Relaxed structures from a DFT study of an O vacancy near the interface of Hf0.5Zr0.5O2/SiO2 on Si(001)

They can include metastable forms and reference structures, such as a clean host or a free molecule. Learned potentials proposed many of the starting structures, and made any amorphous part.

A periodic cell (H4Hf17O129Si122Zr16), relaxed in HSE06:
288
Lattice="10.8885 0 0 0 10.8885 0 1.0861 -0.355 38.0228" pbc="T T T"
O 2.852 2.735 0.175
O 8.317 8.121 0.219
Si 4.027 3.86 0.307
Si 9.457 9.277 0.274
Si 1.589 1.743 0.438
Si 2.003 7.07 0.384
Si 4.102 9.409 0.444
Si 7.191 6.988 0.5
Si 7.499 1.804 0.577
Si 9.168 3.579 0.63
Si 2.819 0.065 1.637
Si 0.236 8.157 1.554
Si 8.474 0.025 1.72
Si 5.667 2.785 1.669
Si 3.018 5.473 1.726
Si 8.294 5.394 1.803
Si 5.629 8.204 1.758
Si 0.092 2.771 1.871
Si 4.265 1.387 2.993
Si 9.777 6.8 3.002
Si 1.522 9.537 3.011
Si 1.554 4.167 3.08
Si 4.336 6.808 3.136
Si 7.03 9.58 3.058
Si 9.774 1.296 3.202
Si 6.919 4.11 3.168
Si 5.623 0.032 4.393
Si 2.921 2.747 4.386
Si 8.342 2.711 4.444
Si 0.204 5.495 4.446
Si 2.906 8.194 4.393
Si 8.399 8.17 4.376
Si 5.636 5.47 4.543
Si 0.247 10.84 4.503
Si 1.6 1.376 5.793
Si 6.975 1.367 5.788
Si 4.244 4.085 5.811
Si 9.727 4.093 5.779
Si 1.561 6.849 5.787
Si 7.052 6.839 5.809
Si 4.279 9.545 5.769
Si 9.728 9.499 5.804
Si 8.355 -0.001 7.117
Si 0.206 2.73 7.135
Si 5.629 2.731 7.144
Si 2.901 5.475 7.139
Si 5.655 8.192 7.141
Si 2.945 0.02 7.163
Si 8.386 5.45 7.166
Si 11.088 8.16 7.169
Si 4.308 1.378 8.529
Si 9.71 1.361 8.479
Si 1.555 4.115 8.494
Si 6.993 4.082 8.501
Si 4.288 6.809 8.495
Si 9.739 6.806 8.541
Si 1.565 9.528 8.502
Si 7.022 9.546 8.507
Si 11.049 -0.023 9.83
Si 2.947 2.783 9.838
Si 5.687 0.021 9.872
Si 8.341 2.705 9.854
Si 5.641 5.444 9.861
Si 11.092 5.44 9.888
Si 2.945 8.179 9.859
Si 8.361 8.175 9.879
Si 1.555 1.377 11.073
Si 9.679 4.08 11.198
Si 1.58 6.817 11.219
Si 6.982 6.812 11.222
Si 4.35 9.53 11.202
Si 7.021 1.355 11.289
Si 4.31 4.103 11.273
Si 9.7 9.533 11.267
Si 2.961 0.082 12.398
Si 11.054 2.648 12.435
Si 2.961 5.512 12.606
Si 8.332 5.457 12.573
Si 5.677 8.173 12.635
Si 11.102 8.168 12.577
Si 8.324 -0.046 12.696
Si 5.67 2.725 12.656
Si 1.525 4.035 13.708
Si 1.666 9.599 13.741
Si 4.274 1.305 13.926
Si 9.778 1.315 13.93
Si 9.724 6.809 13.93
Si 7.008 4.115 14.025
Si 4.254 6.908 14.054
Si 7.001 9.471 14.155
Si 2.619 2.509 15.063
Si 10.925 5.171 15.063
Si 0.556 0.174 15.159
Si 8.716 2.957 15.189
Si 3.28 8.768 15.211
Si 5.092 10.392 15.228
Si 5.852 5.753 15.322
Si 8.238 7.837 15.468
O 1.559 1.385 15.592
O 9.831 4.075 15.663
O 7.054 6.761 15.765
H 0.82 5.795 16.151
O 3.043 3.311 16.409
O 8.16 2.189 16.52
H 5.364 -0.067 16.629
O 11.209 10.243 16.562
O 5.133 5.379 16.734
O 2.498 8.652 16.679
O 8.91 8.087 16.955
Si 1.294 9.357 17.53
O 6.461 3.515 17.934
Si 7.857 2.703 18.023
Si 2.574 3.373 17.954
O 10.037 5.915 17.997
O 1.059 3.982 18.07
Si 5.307 4.624 18.141
Si 9.795 7.505 18.196
O 11.234 8.24 18.21
O 9.215 3.479 18.491
O 2.634 1.895 18.577
O 3.814 4.192 18.633
Si 10.495 4.493 18.64
O 1.973 10.251 18.694
O 7.491 1.486 18.994
O 5.925 5.547 19.32
Si 2.057 0.745 19.534
O 9.037 7.745 19.636
O 11.442 1.219 19.935
O 6.65 10.079 20.012
O 10.716 4.718 20.215
Si 7.531 0.539 20.29
O 9.118 0.219 20.496
Si 6.374 5.186 20.834
O 2.939 0.588 20.872
Si 10.382 0.991 21.105
O 7.822 4.542 21.107
Si 9.229 7.979 21.234
Hf 6.01 8.795 21.345
O 5.295 4.149 21.49
O 6.372 6.657 21.531
O 10.411 8.923 21.61
O 7.076 1.214 21.675
O 3.28 5.747 21.737
Zr 9.72 4.436 21.83
O 10.032 2.381 21.929
O 4.16 8.232 21.905
O 7.885 8.552 22.046
O 9.354 6.57 22.086
O 2.857 3.148 22.219
O 1.58 7.674 22.217
Si 3.91 4.354 22.261
O 11.026 0.254 22.401
Si 3.053 7.181 22.427
O 5.439 10.253 22.63
Hf 3.147 1.033 22.782
O 11.296 4.754 23.162
Zr 0.718 9.213 23.165
O 2.612 9.968 23.324
Zr 7.604 6.626 23.354
Hf 6.589 0.858 23.572
O 4.877 1.914 23.581
O 1.602 1.788 23.77
O 3.872 4.566 23.92
O 6.482 5.023 23.9
Hf 10.438 1.528 24.01
O 8.871 4.856 23.956
O 8.419 1.966 24.056
O 3.388 7.196 24.088
O 5.907 7.616 24.085
Hf 1.856 3.802 24.215
Zr 4.468 9.204 24.196
Zr 10.476 6.006 24.716
O 11.487 7.837 24.724
O 8.783 7.417 24.803
O 10.581 10.612 24.835
O 6.295 10.16 24.949
Zr 7.52 3.616 25.081
Hf 5.05 5.941 25.051
O 3.775 0.308 25.155
O 11.012 3.046 25.315
O 1.422 5.478 25.443
O 6.545 1.734 25.545
Zr 4.533 2.236 25.753
O 2.69 3.013 25.957
O 5.604 4.064 26.033
Hf 2.15 7.313 26.082
O 3.671 8.753 26.057
O 6.716 6.359 26.409
O 3.766 6.046 26.569
O 9.881 5.971 26.625
Zr 6.848 -0.218 26.817
Hf 8.444 7.464 26.814
O 8.543 9.628 26.766
Hf 10.531 10.415 26.881
O 1.474 0.751 26.954
O 8.002 3.785 26.97
O 1.292 9.128 26.963
Zr 3.087 10.471 26.99
O 9.935 1.441 27.14
Hf 0.954 2.696 27.23
O 4.656 1.052 27.433
Zr 6.524 4.977 27.975
O 1.91 6.867 28.11
O 10.065 7.873 28.108
O 7.251 1.192 28.23
O 10.408 3.91 28.268
Hf 8.87 2.521 28.449
O 2.243 3.803 28.393
O 4.916 3.811 28.599
Zr 3.416 5.494 28.575
O 8.124 6.151 28.587
Hf 10.057 5.851 28.85
O 5.236 6.553 28.867
O 2.856 9.706 28.967
O 10.63 10.317 28.957
Zr 0.889 8.52 29.068
Zr 5.588 1.918 29.286
O 0.921 1.883 29.447
Hf 5.685 8.506 29.404
O 7.305 3.494 29.479
O 5.398 -0.245 29.826
O 3.702 1.586 29.98
O 11.142 6.946 30.223
O 9.256 1.894 30.336
Hf 2.335 3.028 30.287
O 7.329 8.346 30.331
O 2.89 5.156 30.449
Hf 3.576 10.463 30.636
Zr 10.883 0.51 30.662
O 9.577 4.7 30.827
O 4.433 8.584 30.98
O 0.953 9.4 30.974
O 5.846 2.557 31.345
Zr 7.926 3.28 31.478
O 1.953 0.9 31.712
O 1.062 3.746 31.758
Si 7.713 8.486 31.901
O 3.508 3.442 32.144
Si 10.586 4.556 32.07
O 9.183 7.936 32.13
O 7.1 4.978 32.161
Hf 11.17 7.914 32.218
O 2.416 7.269 32.343
O 7.478 10.016 32.345
O 9.891 0.148 32.377
Si 4.825 2.656 32.609
Zr 2.523 5.24 32.554
O 7.826 1.757 32.715
O 11.227 5.873 32.73
O 6.554 7.648 32.754
O 3.218 9.898 32.807
Si 8.41 0.288 33.002
O 4.245 1.181 32.991
O 4.768 6.03 33.031
Hf 4.076 8.015 33.03
Si 2.743 0.528 33.105
O 9.784 3.644 33.177
Si 6.414 6.019 33.151
O 5.42 3.363 33.951
O 11.162 8.761 34.012
O 1.916 0.825 34.422
O 2.467 5.279 34.506
O 8.233 0.098 34.62
O 7.202 5.926 34.575
Si 9.988 3.475 34.833
O 3.446 7.689 34.898
O 11.515 2.932 35.19
O 8.807 2.523 35.341
O 9.275 7.495 35.338
O 3.482 2.574 35.442
O 9.616 4.938 35.398
Si 5.108 2.832 35.474
Si 2.475 6.534 35.527
Si 10.76 8.182 35.452
Si 7.81 1.274 35.644
O 6.202 1.614 35.606
Si 1.954 1.993 35.555
Si 8.483 6.105 35.566
O 11.854 7.05 35.808
O 5.435 3.822 36.729
O 10.801 9.251 36.704
O 1.866 1.294 37.013
O 2.886 5.951 36.987
O 8.151 0.819 37.146
O 7.849 6.045 37.059
H 10.734 3.641 37.321
H 5.836 9.627 37.258
O 4.102 7.925 37.998

A periodic cell (H4Hf17O129Si122Zr16, charge -1, net moment 1 μB), relaxed in HSE06:
288
Lattice="10.8885 0 0 0 10.8885 0 1.0861 -0.355 38.0228" pbc="T T T"
O 2.85 2.732 0.156
O 8.318 8.114 0.202
Si 4.024 3.857 0.323
Si 9.454 9.273 0.291
Si 2.002 7.072 0.406
Si 1.591 1.741 0.454
Si 7.192 6.987 0.517
Si 4.101 9.403 0.466
Si 7.496 1.802 0.602
Si 9.163 3.573 0.652
Si 0.234 8.156 1.571
Si 8.472 0.019 1.738
Si 2.818 0.063 1.652
Si 5.662 2.784 1.685
Si 3.016 5.47 1.742
Si 8.291 5.393 1.819
Si 5.629 8.2 1.776
Si 0.094 2.766 1.885
Si 4.261 1.386 3.011
Si 9.773 6.798 3.02
Si 1.518 9.538 3.028
Si 1.552 4.164 3.098
Si 7.03 9.576 3.079
Si 9.774 1.292 3.218
Si 6.913 4.111 3.184
Si 4.334 6.805 3.155
Si 5.621 0.031 4.404
Si 2.918 2.746 4.399
Si 8.338 2.709 4.447
Si 2.903 8.194 4.4
Si 8.399 8.167 4.39
Si 0.202 5.494 4.459
Si 0.247 10.837 4.517
Si 5.632 5.47 4.558
Si 1.599 1.375 5.807
Si 6.975 1.368 5.796
Si 4.241 4.082 5.825
Si 9.721 4.09 5.787
Si 1.56 6.849 5.796
Si 7.051 6.838 5.823
Si 4.275 9.544 5.779
Si 9.729 9.495 5.817
Si 8.353 -0.001 7.115
Si 5.629 2.728 7.144
Si 11.091 2.729 7.134
Si 2.899 5.475 7.138
Si 5.651 8.192 7.141
Si 2.943 0.018 7.166
Si 8.384 5.447 7.168
Si 11.088 8.157 7.172
Si 4.306 1.377 8.53
Si 9.706 1.362 8.476
Si 1.551 4.115 8.491
Si 6.991 4.08 8.501
Si 4.283 6.81 8.493
Si 9.736 6.804 8.541
Si 1.565 9.527 8.505
Si 7.02 9.547 8.503
Si 11.045 -0.022 9.816
Si 8.34 2.705 9.843
Si 2.943 2.784 9.823
Si 5.637 5.444 9.848
Si 5.686 0.019 9.862
Si 11.09 5.439 9.878
Si 2.946 8.178 9.85
Si 8.358 8.176 9.864
Si 1.552 1.377 11.057
Si 9.677 4.079 11.186
Si 1.579 6.817 11.209
Si 6.98 6.812 11.205
Si 4.351 9.526 11.193
Si 7.021 1.354 11.277
Si 4.307 4.102 11.258
Si 9.696 9.535 11.252
Si 2.959 0.082 12.373
Si 11.051 2.647 12.412
Si 8.33 5.459 12.547
Si 5.667 2.726 12.633
Si 2.96 5.511 12.588
Si 5.676 8.169 12.616
Si 11.098 8.17 12.557
Si 8.324 -0.046 12.678
Si 1.521 4.033 13.689
Si 1.664 9.602 13.72
Si 4.268 1.307 13.902
Si 9.777 1.318 13.912
Si 9.718 6.81 13.909
Si 7.008 4.118 13.999
Si 4.252 6.907 14.037
Si 7 9.469 14.134
Si 2.615 2.507 15.038
Si 10.918 5.17 15.037
Si 0.557 0.179 15.136
Si 8.714 2.965 15.164
Si 3.28 8.77 15.184
Si 5.088 10.392 15.198
Si 5.856 5.753 15.297
Si 8.234 7.837 15.446
O 1.559 1.386 15.589
O 9.827 4.079 15.661
O 7.052 6.761 15.765
H 0.808 5.795 16.131
O 3.047 3.306 16.394
O 8.151 2.205 16.506
O 11.207 10.249 16.548
H 5.358 -0.069 16.602
O 5.15 5.362 16.72
O 2.5 8.654 16.665
O 8.905 8.085 16.946
Si 1.294 9.36 17.503
Si 2.579 3.374 17.933
Si 7.865 2.701 18.011
O 6.464 3.508 17.976
O 10.037 5.919 18.003
O 1.064 3.984 18.066
Si 5.309 4.624 18.131
Si 9.796 7.512 18.178
O 11.234 8.247 18.2
O 9.222 3.476 18.492
O 2.635 1.902 18.574
O 3.815 4.193 18.623
Si 10.499 4.493 18.625
O 1.967 10.25 18.683
O 7.519 1.473 18.982
O 5.914 5.556 19.318
Si 2.054 0.744 19.514
O 9.048 7.753 19.634
O 11.441 1.219 19.929
O 6.657 10.08 20.013
O 10.718 4.711 20.209
Si 7.538 0.541 20.284
O 9.12 0.211 20.518
Si 6.371 5.185 20.824
O 2.934 0.587 20.859
Si 10.39 0.99 21.105
O 7.821 4.546 21.107
Si 9.232 7.977 21.229
Hf 6.014 8.79 21.334
O 5.295 4.148 21.49
O 6.367 6.653 21.533
O 10.406 8.923 21.631
O 7.072 1.222 21.666
O 3.282 5.75 21.74
Zr 9.723 4.437 21.816
O 10.037 2.38 21.933
O 4.165 8.235 21.919
O 7.884 8.545 22.042
O 9.357 6.568 22.085
O 2.854 3.152 22.215
O 1.584 7.679 22.222
Si 3.911 4.355 22.258
O 11.046 0.259 22.4
Si 3.056 7.183 22.432
O 5.456 10.244 22.626
Hf 3.14 1.037 22.763
O 11.295 4.753 23.162
Zr 0.723 9.218 23.171
Zr 7.604 6.62 23.349
O 2.621 9.976 23.326
Hf 6.59 0.858 23.561
O 4.87 1.901 23.573
O 1.607 1.792 23.773
O 3.873 4.562 23.919
O 6.482 5.018 23.902
Hf 10.442 1.532 24.007
O 8.87 4.856 23.959
O 8.422 1.964 24.056
O 3.389 7.193 24.093
O 5.91 7.61 24.092
Hf 1.857 3.804 24.216
Zr 4.475 9.204 24.195
Zr 10.476 6.009 24.712
O 11.489 7.84 24.729
O 8.781 7.416 24.801
O 10.586 10.616 24.836
O 6.302 10.16 24.945
Zr 7.521 3.615 25.083
Hf 5.051 5.938 25.054
O 3.785 0.302 25.173
O 11.014 3.044 25.318
O 1.421 5.479 25.442
O 6.543 1.734 25.538
Zr 4.531 2.231 25.751
O 2.691 3.015 25.96
O 5.604 4.062 26.037
Hf 2.153 7.312 26.086
O 3.674 8.749 26.058
O 6.718 6.358 26.413
O 3.766 6.042 26.572
O 9.882 5.973 26.624
Zr 6.849 -0.215 26.814
Hf 8.447 7.465 26.813
O 8.547 9.63 26.765
Hf 10.537 10.416 26.884
O 1.482 0.75 26.96
O 8.003 3.784 26.972
O 1.298 9.129 26.969
Zr 3.096 10.466 26.998
O 9.941 1.441 27.146
Hf 0.958 2.695 27.235
O 4.66 1.062 27.44
Zr 6.527 4.977 27.978
O 1.914 6.869 28.114
O 10.068 7.874 28.108
O 7.254 1.194 28.23
O 10.411 3.912 28.269
O 2.246 3.804 28.397
Hf 8.873 2.522 28.454
O 4.92 3.82 28.607
Zr 3.42 5.495 28.583
O 8.127 6.153 28.589
Hf 10.059 5.853 28.854
O 5.237 6.559 28.87
O 2.86 9.707 28.979
O 10.633 10.317 28.959
Zr 0.89 8.52 29.076
Zr 5.591 1.921 29.291
Hf 5.684 8.511 29.409
O 0.922 1.886 29.45
O 7.309 3.495 29.483
O 5.404 -0.236 29.833
O 3.703 1.59 29.981
O 11.144 6.945 30.223
O 9.259 1.894 30.337
Hf 2.336 3.031 30.293
O 7.328 8.349 30.334
O 2.89 5.157 30.453
Hf 3.583 10.47 30.647
Zr 10.885 0.51 30.669
O 9.58 4.701 30.829
O 4.439 8.591 30.987
O 0.947 9.399 30.981
O 5.845 2.564 31.348
Zr 7.927 3.283 31.487
O 1.952 0.901 31.714
O 1.061 3.746 31.763
Si 7.715 8.485 31.905
O 3.509 3.443 32.148
Si 10.586 4.556 32.075
O 9.185 7.933 32.125
O 7.099 4.981 32.164
Hf 11.171 7.916 32.234
O 2.418 7.27 32.346
O 9.891 0.151 32.38
O 7.482 10.014 32.35
Si 4.826 2.658 32.616
Zr 2.524 5.24 32.568
O 7.824 1.753 32.709
O 11.229 5.874 32.733
O 6.556 7.647 32.757
O 3.213 9.898 32.809
Si 8.411 0.289 33.012
O 4.245 1.177 32.979
O 4.769 6.032 33.034
Hf 4.075 8.015 33.043
Si 2.74 0.53 33.111
O 9.779 3.647 33.179
Si 6.416 6.02 33.16
O 5.42 3.361 33.957
O 11.152 8.767 34.018
O 1.913 0.827 34.424
O 2.473 5.284 34.512
O 8.23 0.102 34.626
O 7.201 5.926 34.581
Si 9.986 3.476 34.843
O 3.443 7.69 34.901
O 11.514 2.932 35.185
O 8.8 2.524 35.332
O 9.27 7.496 35.333
O 3.48 2.574 35.431
O 9.614 4.941 35.396
Si 5.106 2.833 35.488
Si 2.472 6.535 35.543
Si 10.753 8.185 35.464
O 6.199 1.611 35.605
Si 1.952 1.992 35.566
Si 8.48 6.106 35.581
Si 7.808 1.275 35.66
O 11.847 7.046 35.792
O 5.434 3.823 36.735
O 10.804 9.248 36.712
O 1.867 1.292 37.017
O 2.878 5.958 36.998
O 7.846 6.045 37.067
O 8.153 0.825 37.155
H 10.714 3.626 37.332
H 5.834 9.62 37.277
O 4.104 7.921 38.001
